Relaxed point defects in NdTbCs2Te4 (P2/c)

Each is one defect in a periodic cell, named by the atoms that it adds and removes. Nearby atoms may have rearranged, and its site needn't be the most stable one. Unless it was free, the lattice is the bulk crystal's, which may come from another functional.

Nd in place of one Te atom (Cs12Nd7Tb6Te23, charge +2, atomic moments summing to 0.3 μB), relaxed in r2SCAN:
48
Lattice="2.2778 9.2167 -7.6453 9.3208 -9.2167 -0.0013 -7.043 -9.2167 -7.644" pbc="T T T"
Cs -0.697 -1.012 -13.602
Nd 4.006 -8.018 -13.509
Cs -0.589 -5.729 -13.333
Te -3.987 -1.104 -11.795
Te 5.357 -5.718 -11.739
Te 1.739 -3.034 -11.696
Te -3.99 -5.68 -11.595
Te 1.732 -7.965 -11.15
Te 1.052 1.184 -10.801
Tb 2.816 -5.327 -10.115
Nd 2.973 -10.567 -9.8
Cs -1.725 -3.126 -9.844
Cs -1.801 -8.075 -9.662
Tb 2.936 -15 -9.613
Tb 2.761 3.42 -9.483
Cs 7.65 -3.734 -9.43
Nd 2.84 -1.211 -9.295
Cs -2.241 1.174 -9.241
Te 0.313 -5.373 -7.978
Te 4.287 -12.694 -7.898
Te -5.153 -8.008 -7.889
Te 4.21 1.202 -7.826
Te 4.165 5.657 -7.807
Te 4.06 -3.846 -7.737
Te 0.541 -14.818 -7.571
Te 0.845 -10.091 -7.467
Te 9.781 -1.222 -7.512
Te 0.506 3.433 -7.388
Nd 2.528 -7.265 -7.347
Te 0.386 -1.159 -7.35
Tb 2.002 -12.67 -5.864
Cs -2.816 -5.816 -5.829
Tb 1.618 -3.465 -5.786
Cs 6.409 -1.223 -5.822
Tb 1.798 5.728 -5.798
Cs 6.431 -10.46 -5.634
Cs 6.492 -5.86 -5.618
Nd 1.809 1.136 -5.641
Nd 1.257 -8.792 -4.673
Te 2.768 -6.068 -4.261
Te 3.061 -1.326 -4.025
Te 8.656 -3.55 -3.782
Te 3.268 -10.757 -3.66
Te -0.639 -3.574 -3.682
Te 8.661 -8.045 -3.642
Cs 5.24 -3.537 -1.978
Cs 5.317 -8.051 -1.887
Nd 0.616 -1.209 -1.933

Nd in place of one Te atom (Cs12Nd7Tb6Te23, charge +4, atomic moments summing to 0.7 μB), loosely relaxed in r2SCAN:
48
Lattice="2.2778 9.2167 -7.6453 9.3208 -9.2167 -0.0013 -7.043 -9.2167 -7.644" pbc="T T T"
Nd 4.034 -8.175 -13.554
Cs -0.611 -1.14 -13.365
Cs -0.605 -5.602 -13.301
Te 5.37 -5.818 -11.733
Te 1.378 -8.404 -11.637
Te -4.016 -1.182 -11.639
Te -4.014 -5.689 -11.549
Te 1.592 1.432 -11.389
Te 1.959 -3.498 -10.925
Tb 2.848 -6.293 -10.358
Nd 2.945 -0.687 -9.801
Tb 2.893 -14.944 -9.55
Nd 2.843 -10.485 -9.649
Cs -1.783 -8.109 -9.58
Cs -1.759 -3.375 -9.621
Cs -1.742 1.036 -9.53
Cs 7.272 -3.56 -9.37
Tb 2.814 3.577 -9.408
Te 4.086 -7.571 -7.944
Te 4.173 -12.642 -7.793
Te -5.126 -7.976 -7.821
Te 4.244 1.297 -7.833
Nd 2.724 -4.396 -7.675
Te 4.122 5.745 -7.741
Te 0.523 -14.883 -7.47
Te 0.231 -5.806 -7.514
Te 0.934 -1.472 -7.473
Te 9.664 -1.284 -7.451
Te 0.473 3.438 -7.487
Te 0.505 -10.421 -7.442
Cs 6.468 -10.248 -5.897
Tb 1.855 -12.672 -5.787
Nd 1.746 -8.063 -5.82
Cs -2.994 -5.648 -5.763
Cs 6.198 -1.422 -5.843
Tb 1.742 5.733 -5.691
Cs 6.59 -5.853 -5.608
Nd 1.835 1.231 -5.64
Tb 1.28 -3.134 -5.003
Te 3.004 -5.463 -4.323
Te 3.124 -10.328 -4.018
Te 3.01 -1.113 -3.797
Te 8.685 -8.04 -3.656
Te 8.64 -3.533 -3.708
Te -1.053 -3.442 -3.353
Cs 5.324 -7.942 -1.92
Cs 5.268 -3.485 -1.869
Nd 0.521 -1.068 -1.73

Nd in place of one Cs atom (Cs11Nd7Tb6Te24, charge +2), relaxed in r2SCAN:
48
Lattice="2.2778 9.2167 -7.6453 9.3208 -9.2167 -0.0013 -7.043 -9.2167 -7.644" pbc="T T T"
Cs -0.637 -5.805 -13.466
Nd 4.069 -8.087 -13.383
Cs -0.605 -1.335 -13.44
Te 5.583 -5.722 -11.658
Te -4.014 -5.739 -11.602
Te -3.977 -1.207 -11.642
Te 1.226 1.396 -11.556
Te 1.703 -3.6 -11.385
Te 1.697 -7.987 -11.293
Cs -1.718 -8.179 -9.667
Cs -1.712 -3.424 -9.676
Tb 2.953 -14.954 -9.573
Nd 2.95 -10.305 -9.576
Nd 2.755 -1.169 -9.582
Tb 2.711 3.44 -9.623
Tb 2.683 -5.743 -9.389
Cs 7.487 -3.36 -9.429
Cs -1.832 1.096 -9.399
Te 4.052 1.195 -7.925
Te 4.058 5.666 -7.857
Te 4.087 -7.944 -7.768
Te 4.011 -3.469 -7.787
Te -4.906 -7.894 -7.657
Te 4.399 -12.838 -7.596
Te 0.615 -14.937 -7.5
Te 0.548 -10.503 -7.508
Te 0.278 -5.717 -7.498
Te 0.402 -1.188 -7.465
Te 9.833 -1.151 -7.456
Te 0.432 3.512 -7.479
Nd -3.568 -5.825 -5.83
Cs 6.389 -1.148 -5.756
Tb 1.789 -12.664 -5.72
Cs 6.373 -10.195 -5.66
Nd 1.613 -8.055 -5.717
Cs 6.358 -5.707 -5.656
Tb 1.643 -3.479 -5.746
Nd 1.717 1.168 -5.74
Tb 1.76 5.73 -5.731
Te 2.935 -10.361 -3.97
Te 2.856 -5.726 -3.957
Te 2.964 -1.246 -4.005
Te -0.877 -3.554 -3.827
Te 8.749 -3.478 -3.621
Te 8.688 -7.991 -3.547
Nd 0.502 -1.333 -2.035
Cs 5.231 -8.017 -1.906
Cs 5.257 -3.528 -1.924

Nd in place of one Cs atom (Cs11Nd7Tb6Te24, charge +1, atomic moments summing to 0.5 μB), loosely relaxed in r2SCAN:
48
Lattice="2.2778 9.2167 -7.6453 9.3208 -9.2167 -0.0013 -7.043 -9.2167 -7.644" pbc="T T T"
Nd 4.153 -8.032 -13.377
Cs -0.638 -5.792 -13.42
Cs -0.621 -1.267 -13.422
Te -4.032 -5.723 -11.586
Te 5.401 -5.675 -11.571
Te -3.969 -1.208 -11.622
Te 1.649 -3.55 -11.369
Te 1.371 1.292 -11.435
Te 1.654 -8.026 -11.312
Tb 2.883 -14.976 -9.613
Nd 2.916 -10.307 -9.592
Cs -1.727 -8.118 -9.613
Cs -1.738 -3.444 -9.599
Nd 2.789 -1.124 -9.586
Tb 2.778 3.459 -9.597
Tb 2.787 -5.747 -9.491
Cs 7.504 -3.391 -9.473
Cs -1.803 1.12 -9.439
Te 4.116 1.199 -7.884
Te -5.015 -7.994 -7.821
Te 4.123 -7.979 -7.801
Te 4.04 -3.482 -7.789
Te 4.109 5.695 -7.812
Te 4.294 -12.857 -7.627
Te 0.563 -14.934 -7.504
Te 0.511 -10.464 -7.499
Te 0.352 -5.73 -7.512
Te 0.42 -1.192 -7.466
Te 0.462 3.511 -7.492
Te 9.798 -1.165 -7.429
Nd -3.756 -5.879 -5.879
Tb 1.715 -12.649 -5.714
Cs 6.387 -10.297 -5.702
Nd 1.66 -8.033 -5.73
Cs 6.366 -5.706 -5.702
Tb 1.668 -3.48 -5.74
Cs 6.38 -1.143 -5.726
Nd 1.745 1.159 -5.74
Tb 1.761 5.749 -5.742
Te 2.958 -10.379 -3.997
Te 2.974 -1.24 -3.998
Te 2.921 -5.725 -3.946
Te -0.804 -3.567 -3.781
Te 8.723 -3.482 -3.654
Te 8.648 -8.007 -3.614
Cs 5.251 -8.052 -1.898
Cs 5.251 -3.485 -1.925
Nd 0.535 -1.245 -1.942

Tb in place of one Te atom (Cs12Nd6Tb7Te23, charge +1, atomic moments summing to 1.4 μB), loosely relaxed in r2SCAN:
48
Lattice="2.2778 9.2167 -7.6453 9.3208 -9.2167 -0.0013 -7.043 -9.2167 -7.644" pbc="T T T"
Nd 4.025 -8.067 -13.442
Cs -0.652 -5.764 -13.437
Cs -0.659 -1.139 -13.395
Te -4.022 -5.678 -11.572
Te 5.229 -5.694 -11.637
Te -4.018 -1.154 -11.642
Te 1.48 -8.206 -11.461
Te 1.576 -3.425 -11.444
Te 1.6 1.189 -11.28
Tb 2.659 -5.881 -10.019
Nd 2.881 -10.342 -9.563
Cs -1.769 -3.402 -9.557
Nd 2.823 -1.165 -9.556
Cs -1.802 1.236 -9.595
Tb 2.883 3.484 -9.559
Tb 2.922 -14.922 -9.527
Cs -1.763 -7.991 -9.536
Cs 7.372 -3.467 -9.435
Te 4.13 -7.85 -7.892
Te 4.161 1.176 -7.864
Te 4.142 -12.657 -7.758
Te -5.131 -8.004 -7.798
Te 4.151 5.691 -7.761
Te 0.664 -5.539 -7.552
Te 0.506 -14.905 -7.547
Te 0.448 -10.366 -7.49
Te 9.762 -1.207 -7.458
Te 0.383 -1.052 -7.489
Te 0.549 3.523 -7.529
Tb 3.691 -4.911 -7.026
Tb 1.73 -12.653 -5.782
Cs -2.902 -5.734 -5.767
Cs 6.297 -1.309 -5.834
Cs 6.346 -10.284 -5.719
Nd 1.729 -8.076 -5.725
Nd 1.784 1.217 -5.711
Tb 1.773 5.775 -5.714
Cs 6.748 -5.928 -5.549
Tb 1.343 -3.179 -5.507
Te 2.962 -5.565 -4.066
Te 2.993 -10.394 -3.966
Te 2.998 -1.159 -3.965
Te 8.717 -3.487 -3.677
Te 8.723 -8.047 -3.563
Te -0.862 -3.473 -3.527
Cs 5.263 -8.033 -1.918
Cs 5.265 -3.419 -1.942
Nd 0.609 -1.151 -1.805

Tb in place of one Te atom (Cs12Nd6Tb7Te23, charge +3, atomic moments summing to 1.1 μB), relaxed in r2SCAN:
48
Lattice="2.2778 9.2167 -7.6453 9.3208 -9.2167 -0.0013 -7.043 -9.2167 -7.644" pbc="T T T"
Cs -0.662 -0.99 -13.679
Nd 4.071 -8.043 -13.491
Cs -0.614 -5.829 -13.363
Te 5.438 -5.628 -11.82
Te -3.898 -1.148 -11.768
Te 1.589 -3.063 -11.745
Te -4.032 -5.726 -11.599
Te 1.883 -7.896 -10.956
Te 1.193 1.121 -10.856
Tb 2.963 -5.183 -10.357
Nd 3.067 -10.62 -9.779
Cs -1.805 -8.098 -9.682
Cs -1.7 -3.386 -9.745
Tb 2.905 -15.017 -9.615
Cs 7.593 -3.561 -9.417
Tb 2.814 3.441 -9.419
Nd 2.758 -1.223 -9.28
Cs -2.116 1.155 -9.294
Te 4.285 -12.735 -7.866
Te -5.154 -8.004 -7.894
Te 3.97 -3.95 -7.793
Te 4.174 1.127 -7.79
Te 4.187 5.653 -7.785
Tb 2.667 -7.114 -7.719
Te 0.868 -10.054 -7.552
Te 0.537 -14.846 -7.537
Te 0.21 -5.683 -7.501
Te 9.783 -1.197 -7.445
Te 0.492 3.441 -7.443
Te 0.354 -1.25 -7.348
Tb 1.922 -12.579 -5.965
Cs 6.37 -1.269 -5.798
Tb 1.81 5.712 -5.784
Cs -2.919 -5.823 -5.722
Tb 1.576 -3.528 -5.656
Cs 6.34 -10.438 -5.605
Cs 6.524 -5.856 -5.65
Nd 1.76 1.123 -5.65
Nd 1.317 -8.431 -4.967
Te 2.945 -5.948 -4.198
Te 3.019 -1.319 -4.007
Te 8.679 -3.548 -3.779
Te 3.022 -10.595 -3.724
Te 8.644 -8.078 -3.631
Te -0.688 -3.59 -3.616
Cs 5.286 -8.049 -1.854
Cs 5.267 -3.503 -1.934
Nd 0.602 -1.217 -1.9

Tb in place of one Te atom (Cs12Nd6Tb7Te23, charge +5), loosely relaxed in r2SCAN:
48
Lattice="2.2778 9.2167 -7.6453 9.3208 -9.2167 -0.0013 -7.043 -9.2167 -7.644" pbc="T T T"
Nd 4.204 -8.087 -13.772
Cs -0.735 -5.685 -13.49
Cs -0.665 -1.103 -13.523
Te -4.144 -1.123 -11.792
Te -4.12 -5.614 -11.674
Te 4.976 -5.858 -11.609
Te 1.479 -3.404 -11.366
Te 1.453 1.264 -11.321
Nd 2.806 -10.812 -9.997
Tb 2.789 -15.104 -9.818
Cs -1.753 -7.955 -9.729
Cs -1.88 -3.304 -9.68
Cs 7.503 -3.483 -9.628
Cs -1.888 1.17 -9.579
Tb 2.835 3.523 -9.558
Nd 2.723 -0.981 -9.513
Tb 2.847 -5.284 -9.435
Te 3.902 -7.891 -8.169
Te -5.078 -7.96 -8.021
Te 4.059 -12.845 -7.909
Te 4.145 1.255 -7.898
Te 4.112 5.769 -7.855
Te 4.128 -3.283 -7.762
Te 0.423 -15 -7.66
Te 0.374 -5.512 -7.659
Te 9.734 -1.135 -7.589
Te 0.436 3.51 -7.623
Te 0.635 -10.403 -7.545
Te 0.383 -1.115 -7.512
Tb 3.441 -10.289 -6.717
Tb 1.709 5.741 -5.97
Cs 6.258 -5.894 -5.938
Cs 6.373 -1.066 -5.874
Nd 1.736 1.244 -5.813
Tb 1.411 -13.003 -5.683
Nd 1.416 -7.596 -5.696
Cs -3.024 -5.707 -5.695
Tb 1.711 -3.289 -5.728
Cs 6.713 -10.45 -5.573
Te 3.04 -1.097 -4.06
Te 2.904 -10.391 -3.964
Te 2.939 -5.612 -4.012
Te 8.504 -3.635 -3.981
Te 8.59 -8.044 -3.776
Te -0.649 -3.509 -3.741
Cs 5.201 -8.015 -2.039
Cs 5.219 -3.4 -1.983
Nd 0.604 -1.187 -2.039

Tb in place of one Te atom (Cs12Nd6Tb7Te23, charge -1), loosely relaxed in r2SCAN:
48
Lattice="2.2778 9.2167 -7.6453 9.3208 -9.2167 -0.0013 -7.043 -9.2167 -7.644" pbc="T T T"
Nd 3.995 -8.069 -13.434
Cs -0.651 -5.762 -13.41
Cs -0.654 -1.142 -13.377
Te 5.283 -5.713 -11.676
Te -4.036 -5.667 -11.584
Te -4.014 -1.159 -11.649
Te 1.447 -8.224 -11.451
Te 1.622 -3.46 -11.409
Te 1.576 1.17 -11.263
Tb 2.73 -5.966 -9.991
Cs -1.761 -3.394 -9.557
Cs -1.817 1.217 -9.569
Tb 2.878 3.496 -9.582
Tb 2.912 -14.915 -9.532
Nd 2.88 -10.294 -9.537
Cs -1.763 -7.959 -9.496
Cs 7.407 -3.505 -9.484
Nd 2.851 -1.188 -9.51
Te 4.122 -7.842 -7.867
Te 4.174 1.197 -7.855
Te 4.148 -12.66 -7.765
Te -5.136 -7.988 -7.798
Te 4.148 5.693 -7.755
Te 0.481 -14.902 -7.553
Te 0.656 -5.545 -7.552
Te 0.413 -10.394 -7.486
Te 9.729 -1.208 -7.493
Te 0.394 -1.072 -7.471
Te 0.526 3.527 -7.527
Tb 3.591 -4.85 -7.096
Tb 1.732 -12.68 -5.782
Cs -2.884 -5.731 -5.769
Cs 6.307 -1.311 -5.847
Cs 6.369 -10.315 -5.727
Nd 1.723 -8.115 -5.734
Nd 1.763 1.202 -5.703
Tb 1.75 5.802 -5.723
Cs 6.674 -5.867 -5.593
Tb 1.475 -3.169 -5.455
Te 2.941 -5.605 -4.075
Te 3.012 -10.404 -3.965
Te 3.067 -1.085 -3.925
Te 8.707 -3.467 -3.665
Te 8.681 -8.024 -3.589
Te -0.839 -3.459 -3.559
Cs 5.261 -3.42 -1.964
Cs 5.25 -8.029 -1.92
Nd 0.619 -1.135 -1.838

Tb in place of one Te atom (Cs12Nd6Tb7Te23, charge -3), relaxed in r2SCAN:
48
Lattice="2.2778 9.2167 -7.6453 9.3208 -9.2167 -0.0013 -7.043 -9.2167 -7.644" pbc="T T T"
Cs -0.679 -5.708 -13.424
Nd 3.95 -8.063 -13.28
Cs -0.686 -1.132 -13.345
Te -4.064 -5.708 -11.573
Te -4.024 -1.177 -11.628
Te 5.219 -5.747 -11.539
Te 1.391 -8.024 -11.425
Te 1.567 -3.541 -11.357
Te 1.616 1.172 -11.371
Cs -1.608 1.126 -9.662
Tb 2.722 -5.917 -9.553
Nd 2.885 -1.223 -9.632
Tb 2.888 3.422 -9.613
Tb 2.849 -14.881 -9.521
Cs -1.806 -8.075 -9.502
Cs 7.486 -3.521 -9.542
Cs -1.835 -3.392 -9.537
Nd 2.862 -10.109 -9.401
Tb 4.384 -8.089 -7.806
Te -5.221 -8.016 -7.812
Te 4.093 -3.576 -7.788
Te 4.163 1.175 -7.841
Te 4.077 5.713 -7.77
Te 4.106 -12.73 -7.736
Te 0.453 -14.96 -7.529
Te 0.321 -10.485 -7.451
Te 0.35 -5.671 -7.509
Te 0.465 -1.193 -7.465
Te 9.728 -1.209 -7.475
Te 0.5 3.507 -7.506
Nd 1.801 -8.109 -5.911
Tb 1.726 -3.525 -5.777
Cs 6.351 -1.219 -5.761
Tb 1.71 -12.678 -5.741
Cs 6.416 -10.511 -5.713
Cs -2.971 -5.794 -5.7
Cs 6.441 -5.656 -5.655
Nd 1.736 1.163 -5.74
Tb 1.702 5.803 -5.663
Te 3.063 -10.477 -3.992
Te 2.996 -5.723 -3.963
Te 3.002 -1.209 -3.991
Te 8.622 -8.016 -3.655
Te -0.666 -3.522 -3.68
Te 8.662 -3.418 -3.635
Cs 5.232 -8.088 -1.977
Cs 5.236 -3.485 -1.918
Nd 0.571 -1.153 -1.898

Tb in place of one Te atom (Cs12Nd6Tb7Te23, charge +2, atomic moments summing to 0.9 μB), loosely relaxed in r2SCAN:
48
Lattice="2.2778 9.2167 -7.6453 9.3208 -9.2167 -0.0013 -7.043 -9.2167 -7.644" pbc="T T T"
Nd 4.024 -8.069 -13.45
Cs -0.65 -5.759 -13.434
Cs -0.665 -1.144 -13.406
Te -4.019 -5.68 -11.57
Te 5.215 -5.695 -11.624
Te -4.013 -1.15 -11.635
Te 1.48 -8.225 -11.458
Te 1.596 -3.406 -11.395
Te 1.597 1.249 -11.302
Tb 2.63 -5.894 -10.046
Nd 2.883 -10.394 -9.591
Cs -1.783 -3.41 -9.553
Nd 2.809 -1.055 -9.614
Cs -1.8 1.216 -9.602
Tb 2.925 -14.934 -9.525
Cs -1.771 -8.001 -9.546
Tb 2.87 3.501 -9.509
Cs 7.38 -3.466 -9.442
Te 4.138 -7.842 -7.873
Te 4.165 1.193 -7.865
Te 4.135 -12.656 -7.755
Te -5.132 -8.008 -7.799
Te 4.157 5.693 -7.766
Te 0.508 -14.905 -7.543
Te 0.462 -10.369 -7.5
Te 0.683 -5.538 -7.548
Te 9.761 -1.216 -7.453
Te 0.428 -1.086 -7.499
Te 0.539 3.517 -7.521
Tb 3.709 -4.949 -7.001
Tb 1.733 -12.661 -5.779
Cs -2.925 -5.722 -5.77
Cs 6.301 -1.294 -5.829
Cs 6.348 -10.276 -5.728
Nd 1.686 -8.098 -5.745
Nd 1.794 1.218 -5.697
Tb 1.783 5.773 -5.711
Cs 6.767 -5.909 -5.541
Tb 1.304 -3.177 -5.487
Te 2.989 -5.573 -4.088
Te 2.987 -10.381 -3.978
Te 2.991 -1.178 -3.97
Te 8.716 -3.494 -3.687
Te 8.721 -8.047 -3.575
Te -0.875 -3.481 -3.51
Cs 5.279 -8.039 -1.908
Cs 5.274 -3.422 -1.935
Nd 0.605 -1.144 -1.799

Tb in place of one Te atom (Cs12Nd6Tb7Te23, charge +4, atomic moments summing to 0.6 μB), relaxed in r2SCAN:
48
Lattice="2.2778 9.2167 -7.6453 9.3208 -9.2167 -0.0013 -7.043 -9.2167 -7.644" pbc="T T T"
Nd 4.239 -8.078 -13.78
Cs -0.76 -5.698 -13.511
Cs -0.672 -1.105 -13.53
Te -4.106 -1.113 -11.826
Te -4.093 -5.641 -11.683
Te 4.994 -5.839 -11.611
Te 1.453 -3.429 -11.353
Te 1.433 1.262 -11.319
Nd 2.818 -10.731 -9.94
Tb 2.786 -15.03 -9.83
Cs -1.753 -7.98 -9.732
Cs -1.904 -3.304 -9.677
Cs 7.505 -3.495 -9.617
Cs -1.88 1.164 -9.597
Tb 2.837 3.515 -9.565
Nd 2.723 -0.991 -9.53
Tb 2.855 -5.296 -9.433
Te 3.883 -7.873 -8.18
Te -5.051 -7.957 -8.048
Te 4.052 -12.868 -7.923
Te 4.15 1.242 -7.896
Te 4.108 5.752 -7.852
Te 4.124 -3.291 -7.753
Te 0.363 -5.523 -7.665
Te 0.421 -14.99 -7.643
Te 9.737 -1.128 -7.592
Te 0.433 3.515 -7.629
Te 0.614 -10.375 -7.512
Te 0.376 -1.131 -7.514
Tb 3.481 -10.312 -6.744
Cs 6.291 -5.878 -5.914
Cs 6.368 -1.073 -5.866
Tb 1.691 5.753 -5.928
Nd 1.727 1.242 -5.815
Tb 1.415 -12.963 -5.674
Nd 1.41 -7.637 -5.712
Cs -3.038 -5.702 -5.701
Tb 1.702 -3.311 -5.73
Cs 6.706 -10.426 -5.559
Te 3.044 -1.113 -4.068
Te 2.886 -10.411 -3.957
Te 2.945 -5.623 -4.015
Te 8.494 -3.642 -3.972
Te 8.596 -8.037 -3.768
Te -0.658 -3.509 -3.74
Cs 5.205 -8.005 -2.042
Cs 5.219 -3.407 -1.989
Nd 0.613 -1.177 -2.034

Tb in place of one Te atom (Cs12Nd6Tb7Te23, charge -2, atomic moments summing to 0.8 μB), loosely relaxed in r2SCAN:
48
Lattice="2.2778 9.2167 -7.6453 9.3208 -9.2167 -0.0013 -7.043 -9.2167 -7.644" pbc="T T T"
Cs -0.634 -1.063 -13.486
Cs -0.734 -5.778 -13.435
Nd 3.931 -8.105 -13.34
Te -3.977 -1.174 -11.674
Te -4.067 -5.741 -11.56
Te 1.335 -8.168 -11.458
Te 1.442 -3.373 -11.489
Te 5.076 -5.842 -11.378
Te 1.73 1.134 -11.353
Tb 2.241 -5.792 -9.777
Cs -1.45 1.03 -9.676
Nd 2.895 -1.27 -9.589
Tb 2.893 3.396 -9.565
Tb 2.857 -14.886 -9.516
Cs -1.876 -8.134 -9.504
Cs 7.488 -3.57 -9.523
Cs -1.878 -3.422 -9.519
Nd 3.003 -10.053 -9.393
Tb 4.62 -7.159 -8.276
Te -5.244 -8.018 -7.803
Te 4.024 -3.865 -7.839
Te 4.165 1.101 -7.82
Te 4.108 5.697 -7.761
Te 4.114 -12.712 -7.689
Te 0.447 -14.945 -7.507
Te 0.478 -1.258 -7.454
Te 9.716 -1.252 -7.473
Te 0.493 3.467 -7.493
Te 0.475 -10.42 -7.437
Te 0.235 -5.736 -7.428
Nd 1.916 -8.05 -5.867
Cs 6.313 -1.363 -5.817
Tb 1.708 -12.686 -5.714
Cs 6.411 -10.365 -5.748
Tb 1.689 -3.564 -5.723
Nd 1.735 1.128 -5.725
Tb 1.724 5.756 -5.673
Cs -3.084 -5.824 -5.603
Cs 6.561 -5.629 -5.452
Te 3.062 -10.506 -3.979
Te 2.997 -1.259 -3.997
Te 3.019 -5.697 -3.902
Te -0.684 -3.563 -3.668
Te 8.657 -8.037 -3.611
Te 8.748 -3.367 -3.59
Cs 5.24 -8.105 -1.941
Nd 0.566 -1.207 -1.892
Cs 5.299 -3.398 -1.849

Tb in place of one Cs atom (Cs11Nd6Tb7Te24, charge +2), relaxed in r2SCAN:
48
Lattice="2.2778 9.2167 -7.6453 9.3208 -9.2167 -0.0013 -7.043 -9.2167 -7.644" pbc="T T T"
Nd 3.944 -8.131 -13.402
Cs -0.659 -5.767 -13.419
Cs -0.599 -1.23 -13.382
Te 5.455 -5.73 -11.668
Te -4.044 -5.725 -11.562
Te -4.004 -1.186 -11.639
Te 1.457 1.259 -11.393
Te 1.638 -7.967 -11.282
Te 1.665 -3.569 -11.338
Tb 2.841 -14.956 -9.644
Nd 2.906 -10.275 -9.594
Cs -1.746 -8.124 -9.6
Cs -1.727 -3.426 -9.6
Nd 2.824 -1.125 -9.576
Tb 2.816 3.428 -9.586
Cs 7.537 -3.425 -9.493
Cs -1.759 1.128 -9.467
Tb 2.739 -5.728 -9.391
Te 4.132 1.196 -7.851
Te 4.15 -7.98 -7.804
Te 4.084 -3.491 -7.784
Te 4.102 5.706 -7.807
Te 4.268 -12.801 -7.654
Te -5.02 -7.9 -7.693
Te 0.544 -14.935 -7.509
Te 0.512 -10.451 -7.508
Te 0.361 -5.729 -7.474
Te 0.452 -1.195 -7.458
Te 9.815 -1.197 -7.489
Te 0.489 3.506 -7.486
Tb -4.03 -5.752 -6.007
Cs 6.388 -1.163 -5.76
Tb 1.661 -12.621 -5.718
Cs 6.422 -10.277 -5.69
Nd 1.701 -8.047 -5.7
Cs 6.395 -5.73 -5.694
Tb 1.71 -3.482 -5.745
Nd 1.748 1.161 -5.738
Tb 1.772 5.724 -5.728
Te 2.991 -10.417 -3.999
Te 3.001 -1.224 -3.985
Te 2.944 -5.72 -3.944
Te -0.783 -3.598 -3.806
Te 8.716 -3.457 -3.655
Te 8.674 -8.032 -3.583
Nd 0.527 -1.358 -2.045
Cs 5.243 -8.048 -1.923
Cs 5.257 -3.5 -1.914

Tb in place of one Cs atom (Cs11Nd6Tb7Te24, charge +1, atomic moments summing to 0.5 μB), loosely relaxed in r2SCAN:
48
Lattice="2.2778 9.2167 -7.6453 9.3208 -9.2167 -0.0013 -7.043 -9.2167 -7.644" pbc="T T T"
Nd 4.093 -8.06 -13.399
Cs -0.647 -5.784 -13.409
Cs -0.616 -1.235 -13.405
Te -4.032 -5.719 -11.582
Te 5.405 -5.687 -11.59
Te -3.979 -1.196 -11.634
Te 1.652 -3.559 -11.354
Te 1.424 1.269 -11.4
Te 1.636 -8.019 -11.308
Tb 2.864 -14.978 -9.635
Nd 2.91 -10.294 -9.6
Cs -1.732 -8.103 -9.614
Cs -1.747 -3.433 -9.592
Nd 2.821 -1.128 -9.579
Tb 2.8 3.451 -9.593
Tb 2.785 -5.748 -9.472
Cs 7.53 -3.412 -9.471
Cs -1.776 1.13 -9.464
Te 4.127 1.202 -7.866
Te -5.018 -7.972 -7.805
Te 4.143 -7.988 -7.805
Te 4.059 -3.491 -7.777
Te 4.102 5.701 -7.8
Te 4.273 -12.831 -7.649
Te 0.557 -14.926 -7.512
Te 0.511 -10.455 -7.506
Te 0.374 -5.729 -7.508
Te 0.446 -1.19 -7.466
Te 0.486 3.501 -7.484
Te 9.791 -1.192 -7.442
Tb -4.037 -5.845 -5.977
Tb 1.691 -12.63 -5.71
Cs 6.414 -10.31 -5.697
Nd 1.677 -8.034 -5.722
Cs 6.39 -5.72 -5.704
Tb 1.682 -3.48 -5.734
Cs 6.389 -1.148 -5.719
Nd 1.755 1.155 -5.73
Tb 1.76 5.744 -5.734
Te 2.985 -10.392 -4.001
Te 2.983 -1.235 -3.995
Te 2.939 -5.723 -3.945
Te -0.788 -3.562 -3.768
Te 8.658 -8.02 -3.607
Te 8.716 -3.481 -3.649
Nd 0.537 -1.265 -1.952
Cs 5.261 -8.067 -1.9
Cs 5.253 -3.474 -1.924
